Relaxed surfaces of Ir2B3 (P63/mmc)

Miller indices refer to the conventional cell with roughly a = 3.1 Å, c = 12.2 Å. A slab's termination, or an adsorbate's site, needn't be the most stable one. Unless it was free, the lattice is the bulk crystal's, which may come from another functional.

A (10-10) slab with O added as an adsorbate (36 B, 24 Ir and 1 O atoms), relaxed in r2SCAN with the first 30 atoms held:
61
Lattice="6.2217 0 0 0 12.1153 0 0 0 20.6062" pbc="T T F"
Ir 1.555 7.701 6.034
Ir 4.666 7.701 6.034
Ir 1.555 10.472 6.034
Ir 4.666 10.472 6.034
B 1.555 0.432 6.083
B 4.666 0.432 6.083
B 1.555 5.625 6.083
B 4.666 5.625 6.083
B 1.555 3.029 6.218
B 4.666 3.029 6.218
B 0 6.475 6.725
B 3.111 6.475 6.725
B 0 9.087 6.685
B 3.111 9.087 6.685
B 0 11.698 6.725
B 3.111 11.698 6.725
Ir 0 1.704 6.855
Ir 3.111 1.704 6.855
Ir 0 4.353 6.855
Ir 3.111 4.353 6.855
B 0 0.462 8.642
B 3.111 0.462 8.642
B 0 5.595 8.642
B 3.111 5.595 8.642
Ir 0 7.738 8.568
Ir 3.111 7.738 8.568
Ir 0 10.435 8.568
Ir 3.111 10.435 8.568
B 0 3.029 8.711
B 3.111 3.029 8.711
B 1.577 11.656 9.388
B 4.65 11.656 9.391
Ir 1.573 1.681 9.468
Ir 4.646 1.694 9.522
Ir 1.557 4.42 9.472
Ir 4.67 4.425 9.533
B 1.553 6.641 9.628
B 4.669 6.632 9.639
B 1.562 8.597 9.644
B 4.658 8.563 9.667
Ir 1.569 10.271 11.023
Ir 4.663 10.259 11.016
B 1.622 0.293 11.19
B 4.641 0.27 11.287
B 1.564 5.587 11.3
B 4.678 2.942 11.377
B 4.651 5.539 11.492
Ir 1.536 7.633 11.657
Ir 4.679 7.615 11.671
B 0.006 11.502 11.784
Ir 0.069 1.523 11.917
B 0.003 9.352 11.887
Ir 0.089 4.244 11.981
Ir 3.02 4.241 11.989
Ir 3.064 1.52 12.117
B 0.001 6.319 12.102
B 3.101 6.32 12.091
B 3.119 10.229 12.333
B 1.513 2.886 12.719
B 3.142 0.021 13.281
O 3.139 10.876 13.619

A (10-10) slab (36 B and 24 Ir atoms), relaxed in HSE06+D4 with the first 30 atoms held:
60
Lattice="6.2217 0 0 0 12.1153 0 0 0 20.6062" pbc="T T F"
Ir 1.555 7.701 6.034
Ir 4.666 7.701 6.034
Ir 1.555 10.472 6.034
Ir 4.666 10.472 6.034
B 1.555 0.432 6.083
B 4.666 0.432 6.083
B 1.555 5.625 6.083
B 4.666 5.625 6.083
B 1.555 3.029 6.218
B 4.666 3.029 6.218
B 0 6.475 6.725
B 3.111 6.475 6.725
B 0 9.087 6.685
B 3.111 9.087 6.685
B 0 11.698 6.725
B 3.111 11.698 6.725
Ir 0 1.704 6.855
Ir 3.111 1.704 6.855
Ir 0 4.353 6.855
Ir 3.111 4.353 6.855
B 0 0.462 8.642
B 3.111 0.462 8.642
B 0 5.595 8.642
B 3.111 5.595 8.642
Ir 0 7.738 8.568
Ir 3.111 7.738 8.568
Ir 0 10.435 8.568
Ir 3.111 10.435 8.568
B 0 3.029 8.711
B 3.111 3.029 8.711
B 1.562 6.516 9.309
B 4.659 6.523 9.33
Ir 1.553 1.638 9.42
Ir 1.561 4.371 9.409
Ir 4.669 1.634 9.479
Ir 4.664 4.379 9.451
B 1.583 9.555 9.605
B 4.638 9.596 9.637
B 1.55 11.532 9.572
B 4.671 11.543 9.594
Ir 1.666 7.835 10.976
Ir 4.558 7.866 10.987
B 1.566 5.745 11.088
B 1.552 0.4 11.217
B 4.67 5.767 11.25
B 4.652 3.086 11.283
B 4.662 0.468 11.397
Ir 1.304 10.451 11.599
Ir 4.894 10.492 11.624
B 6.22 6.748 11.749
B 3.107 9.571 11.656
Ir 3.018 1.707 11.847
Ir 0.117 1.889 11.816
Ir 3.053 4.453 11.829
Ir 0.06 4.596 11.832
B 3.11 6.539 11.793
B 0.005 8.667 11.869
B 3.095 11.646 11.912
B 0.025 12.032 12.118
B 1.575 3.16 12.552

A (10-10) slab with O added as an adsorbate (36 B, 24 Ir and 1 O atoms), relaxed in HSE06+D4 with the first 30 atoms held:
61
Lattice="6.2217 0 0 0 12.1153 0 0 0 20.6062" pbc="T T F"
Ir 1.555 7.701 6.034
Ir 4.666 7.701 6.034
Ir 1.555 10.472 6.034
Ir 4.666 10.472 6.034
B 1.555 0.432 6.083
B 4.666 0.432 6.083
B 1.555 5.625 6.083
B 4.666 5.625 6.083
B 1.555 3.029 6.218
B 4.666 3.029 6.218
B 0 6.475 6.725
B 3.111 6.475 6.725
B 0 9.087 6.685
B 3.111 9.087 6.685
B 0 11.698 6.725
B 3.111 11.698 6.725
Ir 0 1.704 6.855
Ir 3.111 1.704 6.855
Ir 0 4.353 6.855
Ir 3.111 4.353 6.855
B 0 0.462 8.642
B 3.111 0.462 8.642
B 0 5.595 8.642
B 3.111 5.595 8.642
Ir 0 7.738 8.568
Ir 3.111 7.738 8.568
Ir 0 10.435 8.568
Ir 3.111 10.435 8.568
B 0 3.029 8.711
B 3.111 3.029 8.711
B 1.577 11.656 9.344
Ir 1.575 1.684 9.41
Ir 4.643 1.686 9.449
Ir 1.558 4.412 9.408
B 4.65 11.651 9.351
Ir 4.669 4.415 9.462
B 1.554 6.648 9.582
B 4.669 6.635 9.601
B 4.659 8.608 9.61
B 1.561 8.655 9.577
Ir 1.56 10.286 10.963
Ir 4.668 10.272 10.96
B 1.63 0.292 11.123
B 4.633 0.276 11.217
B 1.563 5.612 11.207
B 4.674 2.96 11.276
B 4.652 5.557 11.386
Ir 1.567 7.643 11.562
Ir 4.652 7.616 11.582
B 0.006 11.538 11.676
Ir 0.064 1.56 11.763
Ir 3.022 4.246 11.84
Ir 0.086 4.273 11.833
B 0.003 9.313 11.786
Ir 3.068 1.542 11.975
B 3.096 6.321 11.975
B 0.007 6.365 11.97
B 3.115 10.259 12.26
B 1.504 2.91 12.552
B 3.141 0.069 13.168
O 3.13 10.936 13.532

A (10-10) slab with OH added as an adsorbate (36 B, 1 H, 24 Ir and 1 O atoms), relaxed in HSE06+D4 with the first 30 atoms held:
62
Lattice="6.2217 0 0 0 12.1153 0 0 0 20.6062" pbc="T T F"
Ir 1.555 7.701 6.034
Ir 4.666 7.701 6.034
Ir 1.555 10.472 6.034
Ir 4.666 10.472 6.034
B 1.555 0.432 6.083
B 4.666 0.432 6.083
B 1.555 5.625 6.083
B 4.666 5.625 6.083
B 1.555 3.029 6.218
B 4.666 3.029 6.218
B 0 6.475 6.725
B 3.111 6.475 6.725
B 0 9.087 6.685
B 3.111 9.087 6.685
B 0 11.698 6.725
B 3.111 11.698 6.725
Ir 0 1.704 6.855
Ir 3.111 1.704 6.855
Ir 0 4.353 6.855
Ir 3.111 4.353 6.855
B 0 0.462 8.642
B 3.111 0.462 8.642
B 0 5.595 8.642
B 3.111 5.595 8.642
Ir 0 7.738 8.568
Ir 3.111 7.738 8.568
Ir 0 10.435 8.568
Ir 3.111 10.435 8.568
B 0 3.029 8.711
B 3.111 3.029 8.711
B 1.561 6.511 9.316
B 4.657 6.527 9.334
Ir 1.559 1.642 9.403
Ir 1.55 4.371 9.407
Ir 4.66 4.379 9.419
Ir 4.678 1.642 9.457
B 1.586 9.548 9.593
B 4.635 9.584 9.633
B 1.554 11.54 9.562
B 4.668 11.553 9.586
Ir 1.655 7.843 10.966
Ir 4.553 7.859 11.004
B 1.537 5.749 11.144
B 1.575 0.406 11.226
B 4.667 3.082 11.264
B 4.636 5.738 11.254
B 4.7 0.532 11.408
B 3.101 9.572 11.605
Ir 1.296 10.445 11.574
Ir 4.877 10.522 11.601
B 0.001 6.728 11.747
Ir 3.045 1.727 11.791
Ir 0.17 1.902 11.768
Ir 3.035 4.436 11.767
Ir 0.009 4.581 11.794
B 3.078 6.516 11.781
B 0 8.674 11.865
B 3.089 11.678 11.878
B 0.055 12.056 12.091
B 1.61 3.085 13.022
O 1.56 3.118 14.365
H 2.236 3.663 14.776

A (10-10) slab with H added as an adsorbate (36 B, 1 H and 24 Ir atoms), relaxed in r2SCAN with the first 30 atoms held:
61
Lattice="6.2217 0 0 0 12.1153 0 0 0 20.6062" pbc="T T F"
Ir 1.555 7.701 6.034
Ir 4.666 7.701 6.034
Ir 1.555 10.472 6.034
Ir 4.666 10.472 6.034
B 1.555 0.432 6.083
B 4.666 0.432 6.083
B 1.555 5.625 6.083
B 4.666 5.625 6.083
B 1.555 3.029 6.218
B 4.666 3.029 6.218
B 0 6.475 6.725
B 3.111 6.475 6.725
B 0 9.087 6.685
B 3.111 9.087 6.685
B 0 11.698 6.725
B 3.111 11.698 6.725
Ir 0 1.704 6.855
Ir 3.111 1.704 6.855
Ir 0 4.353 6.855
Ir 3.111 4.353 6.855
B 0 0.462 8.642
B 3.111 0.462 8.642
B 0 5.595 8.642
B 3.111 5.595 8.642
Ir 0 7.738 8.568
Ir 3.111 7.738 8.568
Ir 0 10.435 8.568
Ir 3.111 10.435 8.568
B 0 3.029 8.711
B 3.111 3.029 8.711
B 1.552 9.111 9.412
B 4.67 9.111 9.412
Ir 1.555 1.677 9.529
Ir 4.666 1.677 9.529
Ir 1.553 4.375 9.532
Ir 4.668 4.375 9.532
B 1.555 6.518 9.454
B 4.667 6.518 9.454
B 1.551 11.643 9.473
B 4.67 11.643 9.473
Ir 1.428 7.751 11.212
Ir 4.793 7.751 11.212
Ir 1.658 10.413 11.255
Ir 4.564 10.413 11.255
B 1.555 0.401 11.351
B 4.667 0.401 11.351
B 1.558 3.036 11.431
B 4.664 3.036 11.431
B 1.543 5.654 11.356
B 4.678 5.654 11.356
B 3.111 6.63 11.925
B 3.111 8.72 11.879
Ir 0 1.595 12.038
Ir 3.111 1.678 12.026
Ir 0 4.37 12.048
Ir 3.111 4.478 12.041
B 0 6.432 12.026
B 0 11.583 11.951
B 3.111 11.722 12.012
B 0 9.522 12.314
H 0 9.285 13.48

A (10-10) slab with CO added as an adsorbate (36 B, 1 C, 24 Ir and 1 O atoms), relaxed in r2SCAN with the first 30 atoms held:
62
Lattice="6.2217 0 0 0 12.1153 0 0 0 20.6062" pbc="T T F"
Ir 1.555 7.701 6.034
Ir 4.666 7.701 6.034
Ir 1.555 10.472 6.034
Ir 4.666 10.472 6.034
B 1.555 0.432 6.083
B 4.666 0.432 6.083
B 1.555 5.625 6.083
B 4.666 5.625 6.083
B 1.555 3.029 6.218
B 4.666 3.029 6.218
B 0 6.475 6.725
B 3.111 6.475 6.725
B 0 9.087 6.685
B 3.111 9.087 6.685
B 0 11.698 6.725
B 3.111 11.698 6.725
Ir 0 1.704 6.855
Ir 3.111 1.704 6.855
Ir 0 4.353 6.855
Ir 3.111 4.353 6.855
B 0 0.462 8.642
B 3.111 0.462 8.642
B 0 5.595 8.642
B 3.111 5.595 8.642
Ir 0 7.738 8.568
Ir 3.111 7.738 8.568
Ir 0 10.435 8.568
Ir 3.111 10.435 8.568
B 0 3.029 8.711
B 3.111 3.029 8.711
B 1.55 11.65 9.377
B 4.672 11.65 9.377
Ir 1.551 1.701 9.523
Ir 4.671 1.701 9.523
Ir 1.519 4.429 9.597
Ir 4.702 4.429 9.596
B 1.568 6.629 9.627
B 4.654 6.629 9.627
B 1.533 8.53 9.696
B 4.689 8.531 9.696
Ir 1.443 10.303 11.05
Ir 4.779 10.303 11.05
B 1.546 0.294 11.269
B 4.676 0.294 11.269
B 1.549 2.864 11.429
B 4.673 2.864 11.429
B 1.574 5.61 11.457
B 4.647 5.611 11.457
Ir 1.8 7.7 11.736
Ir 4.421 7.7 11.736
B 0 8.608 11.804
B 3.111 11.4 11.881
B 0 11.583 11.92
Ir 3.111 1.407 12.018
Ir 0 1.532 12.047
Ir 3.111 4.153 12.012
B 0 6.608 12.037
B 3.111 9.502 11.969
Ir 0 4.373 12.18
B 3.111 6.148 12.284
C 6.221 4.293 14.046
O 6.221 4.265 15.188

A (10-10) slab with CO added as an adsorbate (36 B, 1 C, 24 Ir and 1 O atoms), relaxed in r2SCAN with the first 30 atoms held:
62
Lattice="6.2217 0 0 0 12.1153 0 0 0 20.6062" pbc="T T F"
Ir 1.555 7.701 6.034
Ir 4.666 7.701 6.034
Ir 1.555 10.472 6.034
Ir 4.666 10.472 6.034
B 1.555 0.432 6.083
B 4.666 0.432 6.083
B 1.555 5.625 6.083
B 4.666 5.625 6.083
B 1.555 3.029 6.218
B 4.666 3.029 6.218
B 0 6.475 6.725
B 3.111 6.475 6.725
B 0 9.087 6.685
B 3.111 9.087 6.685
B 0 11.698 6.725
B 3.111 11.698 6.725
Ir 0 1.704 6.855
Ir 3.111 1.704 6.855
Ir 0 4.353 6.855
Ir 3.111 4.353 6.855
B 0 0.462 8.642
B 3.111 0.462 8.642
B 0 5.595 8.642
B 3.111 5.595 8.642
Ir 0 7.738 8.568
Ir 3.111 7.738 8.568
Ir 0 10.435 8.568
Ir 3.111 10.435 8.568
B 0 3.029 8.711
B 3.111 3.029 8.711
B 1.55 6.52 9.377
B 4.672 6.52 9.377
Ir 1.552 1.633 9.541
Ir 4.669 1.632 9.541
Ir 1.549 4.36 9.519
Ir 4.673 4.36 9.519
B 1.55 11.548 9.641
B 4.671 11.548 9.641
B 1.578 9.665 9.709
B 4.643 9.665 9.709
Ir 1.651 7.883 11.022
Ir 4.569 7.883 11.022
B 1.539 5.776 11.228
B 4.681 5.776 11.228
B 1.548 0.446 11.429
B 4.672 0.446 11.429
B 1.56 3.2 11.476
B 4.659 3.2 11.475
B 3.11 9.433 11.723
Ir 1.333 10.475 11.737
Ir 4.887 10.474 11.737
B 3.11 6.602 11.868
Ir 3.11 1.714 12
Ir 6.221 1.903 11.989
Ir 3.11 4.537 11.975
B 3.11 11.689 12.046
Ir 6.221 4.671 12.117
B 6.221 8.689 12.051
B 6.221 6.914 12.174
B 6.221 12.033 12.26
C 6.221 6.269 13.583
O 0 6.2 14.746

A (10-10) slab (36 B and 24 Ir atoms), relaxed in HSE06+D4 with the first 30 atoms held:
60
Lattice="6.2217 0 0 0 12.1153 0 0 0 20.6062" pbc="T T F"
Ir 1.555 7.701 6.034
Ir 4.666 7.701 6.034
Ir 1.555 10.472 6.034
Ir 4.666 10.472 6.034
B 1.555 0.432 6.083
B 4.666 0.432 6.083
B 1.555 5.625 6.083
B 4.666 5.625 6.083
B 1.555 3.029 6.218
B 4.666 3.029 6.218
B 0 6.475 6.725
B 3.111 6.475 6.725
B 0 9.087 6.685
B 3.111 9.087 6.685
B 0 11.698 6.725
B 3.111 11.698 6.725
Ir 0 1.704 6.855
Ir 3.111 1.704 6.855
Ir 0 4.353 6.855
Ir 3.111 4.353 6.855
B 0 0.462 8.642
B 3.111 0.462 8.642
B 0 5.595 8.642
B 3.111 5.595 8.642
Ir 0 7.738 8.568
Ir 3.111 7.738 8.568
Ir 0 10.435 8.568
Ir 3.111 10.435 8.568
B 0 3.029 8.711
B 3.111 3.029 8.711
B 1.563 11.659 9.327
B 4.658 11.659 9.327
Ir 1.56 1.69 9.464
Ir 4.661 1.69 9.464
Ir 1.553 4.417 9.48
Ir 4.669 4.417 9.48
B 1.552 6.63 9.591
B 4.67 6.63 9.591
B 1.585 8.602 9.613
B 4.637 8.602 9.613
Ir 1.658 10.332 10.983
Ir 4.563 10.332 10.983
B 1.561 0.306 11.197
B 4.66 0.306 11.197
B 1.546 5.64 11.322
B 4.676 5.64 11.322
B 1.573 2.925 11.376
B 4.649 2.925 11.376
Ir 1.318 7.722 11.604
Ir 4.904 7.722 11.604
B 3.111 8.624 11.621
B 0 11.435 11.767
B 3.111 11.618 11.818
Ir 0 1.456 11.863
Ir 3.111 1.573 11.874
Ir 0 4.205 11.857
Ir 3.111 4.39 11.878
B 3.111 6.543 11.911
B 0 9.509 11.881
B 0 6.175 12.141

A (10-10) slab with H added as an adsorbate (36 B, 1 H and 24 Ir atoms), relaxed in HSE06+D4 with the first 30 atoms held:
61
Lattice="6.2217 0 0 0 12.1153 0 0 0 20.6062" pbc="T T F"
Ir 1.555 7.701 6.034
Ir 4.666 7.701 6.034
Ir 1.555 10.472 6.034
Ir 4.666 10.472 6.034
B 1.555 0.432 6.083
B 4.666 0.432 6.083
B 1.555 5.625 6.083
B 4.666 5.625 6.083
B 1.555 3.029 6.218
B 4.666 3.029 6.218
B 0 6.475 6.725
B 3.111 6.475 6.725
B 0 9.087 6.685
B 3.111 9.087 6.685
B 0 11.698 6.725
B 3.111 11.698 6.725
Ir 0 1.704 6.855
Ir 3.111 1.704 6.855
Ir 0 4.353 6.855
Ir 3.111 4.353 6.855
B 0 0.462 8.642
B 3.111 0.462 8.642
B 0 5.595 8.642
B 3.111 5.595 8.642
Ir 0 7.738 8.568
Ir 3.111 7.738 8.568
Ir 0 10.435 8.568
Ir 3.111 10.435 8.568
B 0 3.029 8.711
B 3.111 3.029 8.711
B 1.553 6.499 9.399
B 4.669 6.499 9.399
B 1.549 9.123 9.359
B 4.673 9.123 9.359
B 1.55 11.655 9.43
B 4.672 11.655 9.43
Ir 1.555 1.68 9.482
Ir 4.667 1.68 9.482
Ir 1.554 4.37 9.486
Ir 4.668 4.37 9.486
Ir 1.43 7.751 11.104
Ir 4.792 7.751 11.104
Ir 1.67 10.416 11.17
Ir 4.552 10.416 11.17
B 1.556 0.395 11.266
B 4.666 0.395 11.266
B 1.543 5.663 11.272
B 4.679 5.663 11.272
B 1.558 3.038 11.37
B 4.664 3.038 11.37
B 3.111 6.647 11.815
B 3.111 8.698 11.779
B 0 11.567 11.842
Ir 0 1.592 11.91
Ir 3.111 1.682 11.901
Ir 0 4.376 11.921
Ir 3.111 4.485 11.914
B 0 6.444 11.919
B 3.111 11.727 11.914
B 0 9.571 12.22
H 0 9.288 13.374

A (10-10) slab with CO added as an adsorbate (36 B, 1 C, 24 Ir and 1 O atoms), relaxed in HSE06+D4 with the first 30 atoms held:
62
Lattice="6.2217 0 0 0 12.1153 0 0 0 20.6062" pbc="T T F"
Ir 1.555 7.701 6.034
Ir 4.666 7.701 6.034
Ir 1.555 10.472 6.034
Ir 4.666 10.472 6.034
B 1.555 0.432 6.083
B 4.666 0.432 6.083
B 1.555 5.625 6.083
B 4.666 5.625 6.083
B 1.555 3.029 6.218
B 4.666 3.029 6.218
B 0 6.475 6.725
B 3.111 6.475 6.725
B 0 9.087 6.685
B 3.111 9.087 6.685
B 0 11.698 6.725
B 3.111 11.698 6.725
Ir 0 1.704 6.855
Ir 3.111 1.704 6.855
Ir 0 4.353 6.855
Ir 3.111 4.353 6.855
B 0 0.462 8.642
B 3.111 0.462 8.642
B 0 5.595 8.642
B 3.111 5.595 8.642
Ir 0 7.738 8.568
Ir 3.111 7.738 8.568
Ir 0 10.435 8.568
Ir 3.111 10.435 8.568
B 0 3.029 8.711
B 3.111 3.029 8.711
B 1.546 11.661 9.335
B 4.675 11.661 9.334
Ir 1.549 1.702 9.478
Ir 4.673 1.702 9.478
Ir 1.52 4.419 9.54
Ir 4.701 4.419 9.54
B 1.565 6.631 9.594
B 4.656 6.631 9.594
B 1.529 8.583 9.627
B 4.693 8.583 9.627
Ir 1.447 10.316 10.983
Ir 4.775 10.317 10.983
B 1.543 0.302 11.209
B 4.679 0.302 11.21
B 1.544 2.89 11.346
B 4.677 2.89 11.346
B 1.576 5.619 11.364
B 4.645 5.619 11.364
Ir 1.8 7.704 11.633
Ir 4.421 7.704 11.633
B 0 8.619 11.668
B 3.111 11.416 11.773
B 0 11.594 11.842
Ir 3.111 1.431 11.892
Ir 0 1.55 11.939
Ir 3.111 4.171 11.906
B 0 6.631 11.925
B 3.111 9.509 11.875
Ir 0 4.398 12.062
B 3.111 6.161 12.17
C 6.221 4.333 13.925
O 6.221 4.308 15.06
